Relaxed surfaces of Mn2SiNi8Ga3Al2 (P4mm)

Miller indices refer to the conventional cell with roughly a = 4.0 Å, c = 11.8 Å. A slab's termination, or an adsorbate's site, needn't be the most stable one. Unless it was free, the lattice is the bulk crystal's, which may come from another functional.

A (100) slab (6 Al, 9 Ga, 6 Mn, 24 Ni and 3 Si atoms, net moment 27.5 μB), relaxed in r2SCAN with the first 16 atoms held:
48
Lattice="4.0394 0 0 0 11.5101 0 0 0 24.3784" pbc="T T F"
Mn 0 0.002 11.179
Ni 2.02 1.362 11.179
Ga 0 2.861 11.179
Ni 2.02 4.359 11.179
Al 0 5.789 11.179
Ni 2.02 7.234 11.179
Ga 0 8.684 11.179
Ni 2.02 10.119 11.179
Si 2.02 0.01 13.199
Ni 0 1.362 13.199
Mn 2.02 2.857 13.199
Ni 0 4.359 13.199
Ga 2.02 5.764 13.199
Ni 0 7.234 13.199
Al 2.02 8.662 13.199
Ni 0 10.119 13.199
Mn 0 0.004 6.956
Al 0 5.786 7.044
Ga 0 8.669 6.975
Ga 0 2.868 7.102
Ni 2.02 4.352 7.244
Ni 2.02 1.463 7.32
Ni 2.02 7.231 7.25
Ni 2.02 10.012 7.328
Ni 0 1.343 9.148
Ni 0 10.125 9.138
Si 2.02 11.509 9.119
Mn 2.02 2.88 9.204
Ni 0 4.368 9.188
Ga 2.02 5.768 9.161
Ni 0 7.238 9.167
Al 2.02 8.635 9.197
Ni 2.02 1.375 15.207
Ni 2.02 4.359 15.223
Al 0 5.82 15.191
Ni 2.02 7.243 15.213
Ga 0 8.689 15.234
Ni 2.02 10.104 15.18
Mn 0 11.495 15.19
Ga 0 2.857 15.28
Ni 0 4.479 17.089
Ni 0 7.24 17.143
Ni 0 1.236 17.165
Ni 0 10.12 17.197
Si 2.02 11.498 17.178
Mn 2.02 2.863 17.341
Ga 2.02 5.782 17.403
Al 2.02 8.666 17.354

A (114) slab (12 Al, 18 Ga, 12 Mn, 48 Ni and 6 Si atoms, net moment 56.2 μB), relaxed in r2SCAN with the first 32 atoms held:
96
Lattice="5.7125 0 0 0 16.2177 0 0 0 24.5057" pbc="T T F"
Mn 2.856 10.183 11.25
Ni 1.428 12.154 11.194
Ni 4.284 12.154 11.194
Ga 0 14.224 11.237
Mn 2.856 14.221 11.234
Ni 1.428 0.075 11.278
Ni 4.284 0.075 11.278
Ga 0 2.078 11.254
Al 2.856 2.097 11.273
Ni 1.428 4.128 11.277
Ni 4.284 4.128 11.277
Al 2.856 6.148 11.269
Ga 0 6.163 11.284
Ni 1.428 8.188 11.282
Ni 4.284 8.188 11.282
Si 0 10.188 11.255
Ni 1.428 10.142 13.221
Ni 4.284 10.142 13.221
Al 0 0.085 13.3
Ga 2.856 0.066 13.282
Ni 1.428 2.116 13.304
Ni 4.284 2.116 13.304
Al 0 4.136 13.296
Ga 2.856 4.151 13.311
Ni 1.428 6.176 13.309
Ni 4.284 6.176 13.309
Mn 0 8.17 13.277
Si 2.856 8.176 13.282
Mn 0 12.209 13.261
Ga 2.856 12.212 13.264
Ni 1.428 14.281 13.306
Ni 4.284 14.281 13.306
Ga 0 6.142 7.048
Mn 2.856 14.202 6.955
Mn 2.856 2.007 7.064
Ga 0 2.054 7.087
Ga 0 10.145 7.102
Al 2.856 10.145 7.098
Al 2.856 6.105 7.151
Ni 1.353 4.122 7.337
Ni 4.359 4.122 7.337
Ni 1.42 8.133 7.331
Ni 4.293 8.133 7.331
Ni 1.438 12.154 7.336
Ni 4.274 12.154 7.336
Si 0 14.119 7.26
Ni 1.287 16.152 7.274
Ni 4.426 16.152 7.274
Ni 1.437 2.05 9.235
Ni 4.275 2.05 9.235
Ga 2.856 4.072 9.208
Al 0 8.142 9.249
Mn 0 12.186 9.237
Si 2.856 12.151 9.203
Ni 1.485 14.136 9.152
Ni 4.228 14.136 9.152
Ga 2.856 16.211 9.161
Al 0 4.093 9.282
Ni 1.427 6.125 9.274
Ni 4.286 6.125 9.274
Ga 2.856 8.172 9.253
Ni 1.406 10.181 9.272
Ni 4.306 10.181 9.272
Mn 0 16.196 9.278
Ni 1.436 0.109 15.308
Ni 4.277 0.109 15.308
Al 2.856 2.138 15.269
Ni 1.371 4.175 15.343
Ni 4.341 4.175 15.343
Mn 2.856 6.161 15.262
Ni 1.417 8.145 15.277
Ni 4.296 8.145 15.277
Ga 0 10.22 15.282
Mn 2.856 10.207 15.262
Ni 1.443 12.286 15.313
Ni 4.27 12.286 15.313
Ga 0 14.28 15.31
Al 2.856 14.303 15.327
Ga 0 2.132 15.384
Si 0 6.18 15.368
Ni 1.554 2.131 17.238
Ni 4.158 2.131 17.238
Ni 1.497 6.12 17.191
Ni 4.215 6.12 17.191
Ni 1.453 10.294 17.221
Ni 4.26 10.294 17.221
Ni 1.425 14.32 17.249
Ni 4.288 14.32 17.249
Si 2.856 4.138 17.275
Al 0 0.143 17.425
Ga 2.856 8.227 17.406
Al 0 12.288 17.439
Ga 2.856 0.077 17.527
Mn 0 8.195 17.467
Ga 2.856 12.304 17.455
Mn 0 4.126 17.554

A (113) slab (10 Al, 15 Ga, 10 Mn, 40 Ni and 5 Si atoms, net moment 47.1 μB), relaxed in r2SCAN with the first 30 atoms held:
80
Lattice="5.7125 0 0 2.8563 14.3495 0 0 0 25.4021" pbc="T T F"
Ga 2.856 4.623 10.581
Al 5.713 4.644 10.596
Ni 1.428 2.644 10.887
Ni 4.284 2.644 10.887
Ga 2.856 0.589 11.138
Mn 5.713 0.586 11.136
Ni 4.284 12.884 11.389
Ni 7.141 12.884 11.389
Mn 2.856 10.94 11.722
Si 5.713 10.946 11.727
Ni 4.284 8.97 12.036
Ni 7.141 8.97 12.036
Al 2.856 6.948 12.312
Ga 5.713 6.965 12.324
Ni 1.428 4.95 12.604
Ni 4.284 4.95 12.604
Al 2.856 2.938 12.887
Ga 5.713 2.918 12.872
Ni 1.428 0.938 13.178
Ni 4.284 0.938 13.178
Ga 2.856 13.233 13.43
Mn 5.713 13.23 13.427
Ni 4.284 11.178 13.68
Ni 7.141 11.178 13.68
Si 2.856 9.24 14.018
Mn 5.713 9.234 14.013
Ni 4.284 7.264 14.327
Ni 7.141 7.264 14.327
Al 5.713 5.243 14.603
Ga 2.856 5.26 14.615
Mn 0 0.002 7.039
Si 5.713 14.095 7.323
Al 2.856 10.277 7.603
Ni 4.202 12.319 7.613
Ni 7.223 12.319 7.613
Ga 5.713 10.334 7.654
Ga 5.713 6.359 8.136
Ni 4.299 8.363 8.131
Ni 7.126 8.363 8.131
Al 2.856 6.349 8.228
Mn 2.856 2.301 8.615
Ni 1.381 4.416 8.692
Ni 4.331 4.416 8.692
Ga 5.713 2.363 8.781
Ni 1.378 0.266 9.105
Ni 4.334 0.266 9.105
Si 2.856 12.627 9.476
Mn 5.713 12.636 9.468
Ni 4.303 10.66 9.77
Ni 7.122 10.66 9.77
Al 5.713 8.643 10.035
Ga 2.856 8.668 10.029
Ni 1.426 6.652 10.339
Ni 4.286 6.652 10.339
Ni 1.43 3.27 14.878
Ni 4.282 3.27 14.878
Ga 2.856 1.241 15.158
Al 5.713 1.28 15.172
Ni 4.261 13.629 15.442
Ni 7.164 13.629 15.442
Mn 2.856 11.55 15.671
Ga 5.713 11.584 15.712
Ni 4.289 9.513 15.967
Ni 7.136 9.513 15.967
Mn 2.856 7.505 16.333
Si 5.713 7.488 16.258
Ni 1.356 5.534 16.557
Ni 4.357 5.534 16.557
Al 2.856 3.587 16.985
Ni 1.436 1.572 17.073
Ni 4.277 1.572 17.073
Ga 5.713 3.554 17.067
Al 5.713 13.953 17.545
Ni 4.221 11.996 17.6
Ni 7.204 11.996 17.6
Ga 2.856 14.007 17.586
Ni 4.403 7.977 18.062
Ni 7.022 7.977 18.062
Ga 2.856 9.942 18.071
Mn 5.713 10.053 18.124

A (201) slab (12 Al, 18 Ga, 12 Mn, 48 Ni and 6 Si atoms, net moment 55.5 μB), relaxed in r2SCAN with the first 34 atoms held:
96
Lattice="4.0394 0 0 0 23.372 0 0 0 26.2157" pbc="T T F"
Ni 2.02 0.643 11.119
Ni 0 12.329 11.119
Ga 0 2.12 11.378
Mn 2.02 13.802 11.377
Ni 2.02 3.595 11.637
Ni 0 15.281 11.637
Al 0 5.004 11.884
Ga 2.02 16.665 11.879
Ni 2.02 6.427 12.133
Ni 0 18.113 12.133
Ga 0 7.855 12.384
Al 2.02 19.52 12.38
Ni 2.02 9.269 12.632
Ni 0 20.955 12.632
Mn 0 10.641 12.873
Si 2.02 22.334 12.874
Ni 0 0.294 13.108
Ni 2.02 11.98 13.108
Mn 2.02 1.767 13.366
Ga 0 13.457 13.367
Ni 0 3.246 13.626
Ni 2.02 14.932 13.626
Ga 2.02 4.63 13.869
Al 0 16.341 13.873
Ni 0 6.078 14.123
Ni 2.02 17.764 14.123
Al 2.02 7.485 14.37
Ga 0 19.192 14.373
Ni 0 8.92 14.621
Ni 2.02 20.606 14.621
Si 2.02 10.299 14.863
Mn 0 21.978 14.862
Ni 0 11.631 15.097
Ni 2.02 23.317 15.097
Ni 2.02 1.467 7.441
Ga 0 2.865 7.45
Mn 2.02 14.524 7.48
Ga 2.02 17.419 7.743
Ni 2.02 4.304 7.785
Al 0 5.727 7.811
Ni 0 16.1 7.897
Ga 0 8.568 8.238
Ni 2.02 7.111 8.267
Ni 0 18.795 8.26
Al 2.02 20.224 8.259
Mn 0 11.356 8.631
Ni 0 21.598 8.67
Ni 2.02 9.834 8.816
Si 2.02 22.978 8.875
Ni 0 0.867 8.979
Ni 2.02 12.651 9.252
Ga 0 14.087 9.293
Mn 2.02 2.473 9.452
Ni 0 3.973 9.715
Ni 2.02 15.639 9.677
Ga 2.02 5.345 9.906
Al 0 17.076 9.967
Ni 2.02 18.483 10.14
Ni 0 6.791 10.154
Al 2.02 8.158 10.427
Ga 0 19.903 10.39
Ni 0 9.641 10.607
Ni 2.02 21.294 10.653
Si 2.02 10.967 10.87
Mn 0 22.68 10.853
Ga 0 1.433 15.381
Mn 2.02 13.099 15.379
Ni 2.02 2.889 15.627
Ni 0 14.579 15.633
Al 0 4.328 15.834
Ga 2.02 15.969 15.846
Ni 2.02 5.717 16.099
Ni 0 17.406 16.113
Al 2.02 18.792 16.284
Ga 0 7.146 16.357
Ni 2.02 8.562 16.531
Ni 0 20.248 16.59
Mn 0 9.951 16.806
Si 2.02 21.698 16.961
Ni 0 22.98 17.027
Ni 2.02 11.378 17.206
Mn 2.02 1.069 17.502
Ni 0 2.676 17.478
Ga 0 12.79 17.486
Ni 2.02 14.294 17.527
Ga 2.02 3.908 18.014
Ni 0 5.384 17.995
Al 0 15.647 17.974
Ni 2.02 17.087 17.983
Ni 2.02 19.813 18.334
Al 2.02 6.742 18.453
Ni 0 8.16 18.519
Ga 0 18.452 18.504
Si 2.02 9.509 18.714
Mn 0 21.289 18.827
Ni 0 10.689 18.92
